Relaxed structures: R-3m NaScO2(10-14) on I4/mmm SnF4(001)

4 cells of NaScO2(10-14) on 5 of SnF4(001), with [04-4-1] along [120]; the film is strained by +1.8% and −0.8% in the plane and +0.0% along its normal. The learned potential PET-MAD placed the film on the substrate, for up to three pairs of terminations. DFT then relaxed up to 6 Å on each side of the interface, with the rest of the substrate held and the rest of the film rigid, and the same atoms of each slab alone.

The interface (100 F, 32 Na, 64 O, 32 Sc and 25 Sn atoms), relaxed in r2SCAN+rVV10:
253
Lattice="4.0647 8.1294 0 -8.1294 4.0647 0 0 0 50.4" pbc="T T F"
F -4.076 4.065 6.537
F -0.011 4.065 6.537
F -4.076 8.13 6.537
F -0.011 8.13 6.537
F 4.053 8.13 6.537
F -0.002 2.03 8.399
F -6.101 4.061 8.399
Sn -4.068 4.061 8.414
F -2.037 4.061 8.399
Sn -0.004 4.061 8.414
F 2.028 4.061 8.399
F -4.066 6.095 8.399
F -0.002 6.095 8.399
Sn -4.068 8.126 8.414
F -2.037 8.126 8.399
Sn -0.004 8.126 8.414
F 2.028 8.126 8.399
Sn 4.061 8.126 8.414
F -4.066 10.159 8.399
F -0.002 10.159 8.399
F -0.004 0.003 10.304
F -4.069 4.067 10.304
F -0.004 4.067 10.304
F -4.069 8.132 10.304
F -0.004 8.132 10.304
F -2.034 2.034 10.437
F -6.099 6.099 10.437
F -2.034 6.099 10.437
F 2.03 6.099 10.437
F -2.034 10.163 10.437
F -4.065 2.032 12.329
Sn -2.032 2.032 12.329
F 0 2.032 12.329
F -6.097 4.065 12.329
F -2.032 4.065 12.329
F 2.032 4.065 12.329
Sn -6.097 6.097 12.329
F -4.065 6.097 12.329
Sn -2.032 6.097 12.329
F 0 6.097 12.329
Sn 2.032 6.097 12.329
F -2.032 8.129 12.329
F 2.032 8.129 12.329
F -4.065 10.162 12.329
Sn -2.032 10.162 12.329
F 0 0 14.232
F -2.032 2.032 14.229
F -4.065 4.065 14.232
F 0 4.065 14.232
F -6.097 6.097 14.229
F -2.032 6.097 14.229
F 2.032 6.097 14.229
F -4.065 8.129 14.232
F 0 8.129 14.232
F -2.032 10.162 14.229
Sn 0 0 16.132
F -4.065 2.032 16.132
F 0 2.032 16.132
F -6.097 4.065 16.132
Sn -4.065 4.065 16.132
F -2.032 4.065 16.132
Sn 0 4.065 16.132
F 2.032 4.065 16.132
F -4.065 6.097 16.132
F 0 6.097 16.132
Sn -4.065 8.129 16.132
F -2.032 8.129 16.132
Sn 0 8.129 16.132
F 2.032 8.129 16.132
F -4.065 10.162 16.132
F 0 0 18.032
F -2.032 2.032 18.035
F -4.065 4.065 18.032
F 0 4.065 18.032
F -6.097 6.097 18.035
F -2.032 6.097 18.035
F 2.032 6.097 18.035
F -4.065 8.129 18.032
F 0 8.129 18.032
F -2.032 10.162 18.035
F -4.065 2.032 19.935
Sn -2.032 2.032 19.935
F 0 2.032 19.935
F -6.097 4.065 19.935
F -2.032 4.065 19.935
F 2.032 4.065 19.935
Sn -6.097 6.097 19.935
F -4.065 6.097 19.935
Sn -2.032 6.097 19.935
F 0 6.097 19.935
Sn 2.032 6.097 19.935
F -2.032 8.129 19.935
F 2.032 8.129 19.935
F -4.065 10.162 19.935
Sn -2.032 10.162 19.935
F -0.027 0.024 21.829
F -2.037 2.022 21.839
F -6.11 6.09 21.837
F -2.029 6.105 21.837
F 2.021 6.115 21.837
F -4.054 8.134 21.806
F -2.033 10.176 21.838
F -4.027 4.043 21.873
F -0.05 4.054 21.852
F -0.01 8.176 21.864
Sn -0.006 4.075 23.741
F 2.018 4.054 23.689
Sn -4.091 8.137 23.698
Sn 4.058 8.129 23.716
F -6.083 4.083 23.792
Sn -4.059 4.094 23.764
F -4.037 6.12 23.754
F -0.025 6.117 23.812
F -2.073 8.179 23.84
Sn -0.028 8.155 23.752
F -4.105 10.149 23.766
F -0.02 2.036 23.874
F -4.061 2.069 23.919
F -2.029 4.058 23.913
F 2.011 8.145 23.881
F 0.146 4.125 25.634
F -4.245 8.084 25.605
F -0.111 8.137 25.648
F -3.982 12.072 25.605
F -4.085 4.258 25.671
Na -0.37 5.839 27.745
Na 0.613 2.843 27.767
Na -6.495 3.829 27.769
O -2.645 6.766 27.842
Na -1.37 8.87 27.779
O -1.664 3.737 27.881
O -3.632 9.858 27.91
O -0.608 0.738 27.982
Sc -3.396 4.845 27.988
Sc -4.368 7.92 27.988
Sc -2.354 1.809 28.11
O -4.253 2.83 28.121
O 1.883 4.942 28.095
O -5.274 5.936 28.069
Sc 2.767 6.912 28.098
O 0.881 7.947 28.148
O -3.545 4.807 30.043
O -4.54 7.848 30.047
O -2.517 1.767 30.118
O 2.585 6.834 30.111
Sc -4.404 2.83 30.192
Na -1.302 3.876 30.21
Sc 1.719 4.852 30.181
Sc -5.407 5.88 30.158
Na -2.312 6.894 30.186
Sc 0.691 7.898 30.214
Na -3.314 9.939 30.221
Na -0.271 0.82 30.254
O 0.906 2.909 30.342
O -6.211 3.916 30.348
O -0.104 5.943 30.351
O -1.123 8.983 30.356
O -4.461 2.806 32.331
O 1.644 4.832 32.325
O -5.473 5.855 32.315
O 0.625 7.88 32.341
Na -3.259 4.9 32.444
Na -4.268 7.94 32.444
Na -2.243 1.852 32.465
Sc 0.82 2.871 32.462
Sc -6.297 3.89 32.464
Sc -0.2 5.912 32.468
Na 2.845 6.923 32.463
Sc -1.22 8.964 32.469
O -0.013 0.889 32.592
O -1.03 3.938 32.592
O -2.046 6.987 32.592
O -3.062 10.035 32.592
O 0.704 2.849 34.589
O -6.409 3.865 34.589
O -0.312 5.897 34.589
O -1.329 8.946 34.589
Sc -0.123 0.866 34.72
Na -4.188 2.897 34.72
Sc -1.139 3.914 34.72
Na 1.909 4.929 34.72
Na -5.204 5.946 34.72
Sc -2.155 6.963 34.72
Na 0.893 7.978 34.72
Sc -3.172 10.011 34.72
O -1.969 1.931 34.85
O -2.985 4.98 34.85
O 3.112 7.012 34.85
O -4.001 8.028 34.85
O -0.235 0.842 36.847
O -1.252 3.891 36.847
O -2.268 6.939 36.847
O -3.284 9.988 36.847
Sc -2.079 1.908 36.978
Na 0.97 2.923 36.978
Na -6.144 3.939 36.978
Sc -3.095 4.956 36.978
Na -0.047 5.971 36.978
Sc 3.002 6.989 36.978
Sc -4.111 8.005 36.978
Na -1.063 9.02 36.978
O -3.924 2.973 37.108
O 2.173 5.005 37.108
O -4.94 6.022 37.108
O 1.157 8.054 37.108
O -2.191 1.884 39.105
O -3.207 4.933 39.105
O 2.89 6.965 39.105
O -4.223 7.981 39.105
Na 0.03 0.916 39.236
Sc -4.034 2.949 39.236
Na -0.986 3.965 39.236
Sc 2.063 4.982 39.236
Sc -5.05 5.998 39.236
Na -2.002 7.013 39.236
Sc 1.047 8.03 39.236
Na -3.018 10.062 39.236
O 1.234 2.999 39.366
O -5.879 4.015 39.366
O 0.217 6.047 39.366
O -0.799 9.096 39.366
O -4.137 2.91 41.344
O 1.96 4.943 41.344
O -5.153 5.959 41.344
O 0.944 7.991 41.344
Na -1.935 1.953 41.464
Sc 1.161 2.982 41.502
Sc -5.952 3.998 41.502
Na -2.951 5.002 41.464
Sc 0.145 6.03 41.502
Na 3.146 7.034 41.464
Na -3.968 8.05 41.464
Sc -0.871 9.079 41.502
O 0.294 1 41.598
O -0.723 4.048 41.598
O -1.739 7.097 41.598
O -2.755 10.145 41.598
Sc 0.113 0.94 43.615
O 1.002 2.928 43.585
O -6.111 3.944 43.585
Sc -0.903 3.989 43.615
O -0.014 5.977 43.585
Sc -1.92 7.037 43.615
O -1.03 9.025 43.585
Sc -2.936 10.086 43.615
O -1.606 2.058 43.812
Na -3.86 2.999 43.846
Na 2.237 5.032 43.846
O -2.622 5.106 43.812
Na -4.876 6.048 43.846
O 3.475 7.138 43.812
Na 1.221 8.08 43.846
O -3.638 8.155 43.812

The strained slab of R-3m NaScO2(10-14) alone (32 Na, 64 O and 32 Sc atoms), relaxed in r2SCAN+rVV10:
128
Lattice="4.0647 8.1294 0 -8.1294 4.0647 0 0 0 30.24" pbc="T T F"
O -0.61 0.703 7.149
Na 0.626 2.809 7.122
Na -6.487 3.825 7.12
O -1.626 3.752 7.149
Na -0.39 5.857 7.12
O -2.642 6.8 7.149
Na -1.406 8.905 7.121
O -3.659 9.849 7.149
Sc -2.336 1.822 7.349
Sc -3.352 4.87 7.349
Sc 2.745 6.903 7.349
Sc -4.368 7.919 7.349
O -4.238 2.881 7.374
O 1.859 4.913 7.374
O -5.254 5.929 7.374
O 0.843 7.962 7.374
O -2.511 1.763 9.363
O -3.527 4.812 9.363
O 2.57 6.844 9.363
O -4.543 7.86 9.363
Na -0.284 0.811 9.503
Sc -4.398 2.828 9.458
Na -1.301 3.861 9.503
Sc 1.699 4.86 9.458
Sc -5.414 5.876 9.458
Na -2.316 6.908 9.503
Sc 0.683 7.909 9.458
Na -3.332 9.957 9.503
O 0.902 2.901 9.617
O -6.212 3.917 9.617
O -0.115 5.949 9.617
O -1.131 8.998 9.617
O -4.466 2.805 11.595
O 1.631 4.837 11.595
O -5.482 5.854 11.595
O 0.615 7.886 11.595
Na -2.249 1.849 11.73
Sc 0.807 2.871 11.739
Sc -6.306 3.887 11.739
Na -3.266 4.897 11.731
Sc -0.209 5.92 11.739
Na 2.831 6.929 11.731
Na -4.282 7.946 11.731
Sc -1.225 8.968 11.739
O -0.023 0.891 11.861
O -1.039 3.94 11.861
O -2.056 6.988 11.861
O -3.072 10.037 11.861
O 0.694 2.85 13.858
O -6.419 3.867 13.858
O -0.322 5.899 13.858
O -1.338 8.948 13.858
Sc -0.133 0.868 13.989
Na -4.198 2.899 13.988
Sc -1.149 3.916 13.989
Na 1.899 4.931 13.988
Na -5.214 5.947 13.988
Sc -2.165 6.965 13.989
Na 0.883 7.98 13.988
Sc -3.182 10.013 13.989
O -1.979 1.933 14.119
O -2.995 4.982 14.119
O 3.102 7.014 14.119
O -4.011 8.03 14.119
O -0.245 0.844 16.116
O -1.262 3.892 16.116
O -2.278 6.941 16.116
O -3.294 9.989 16.116
Sc -2.088 1.909 16.247
Na 0.96 2.924 16.246
Na -6.154 3.941 16.246
Sc -3.104 4.958 16.247
Na -0.056 5.973 16.246
Sc 2.993 6.99 16.247
Sc -4.121 8.006 16.247
Na -1.073 9.021 16.246
O -3.934 2.975 16.377
O 2.163 5.007 16.377
O -4.95 6.023 16.377
O 1.147 8.056 16.377
O -2.201 1.886 18.374
O -3.217 4.934 18.374
O 2.88 6.966 18.374
O -4.233 7.983 18.374
Na 0.02 0.918 18.504
Sc -4.044 2.951 18.505
Na -0.996 3.966 18.504
Sc 2.053 4.984 18.505
Sc -5.06 6 18.505
Na -2.012 7.015 18.504
Sc 1.037 8.032 18.505
Na -3.028 10.063 18.504
O 1.224 3.001 18.635
O -5.889 4.017 18.635
O 0.208 6.049 18.635
O -0.809 9.098 18.635
O -4.147 2.912 20.613
O 1.95 4.944 20.613
O -5.163 5.961 20.613
O 0.934 7.993 20.613
Na -1.945 1.955 20.732
Na -2.961 5.003 20.732
Na 3.136 7.036 20.732
Na -3.978 8.052 20.732
Sc 1.151 2.984 20.771
Sc -5.962 4 20.771
Sc 0.135 6.032 20.771
Sc -0.881 9.081 20.771
O 0.284 1.001 20.867
O -0.733 4.05 20.867
O -1.749 7.098 20.867
O -2.765 10.147 20.867
Sc 0.103 0.942 22.884
O 0.993 2.93 22.854
O -6.121 3.946 22.854
Sc -0.913 3.991 22.884
O -0.024 5.979 22.854
Sc -1.93 7.039 22.884
O -1.04 9.027 22.854
Sc -2.946 10.088 22.884
O -1.616 2.059 23.08
Na -3.87 3.001 23.114
Na 2.227 5.033 23.114
O -2.632 5.108 23.08
Na -4.886 6.05 23.114
O 3.465 7.14 23.08
Na 1.211 8.082 23.114
O -3.648 8.156 23.08
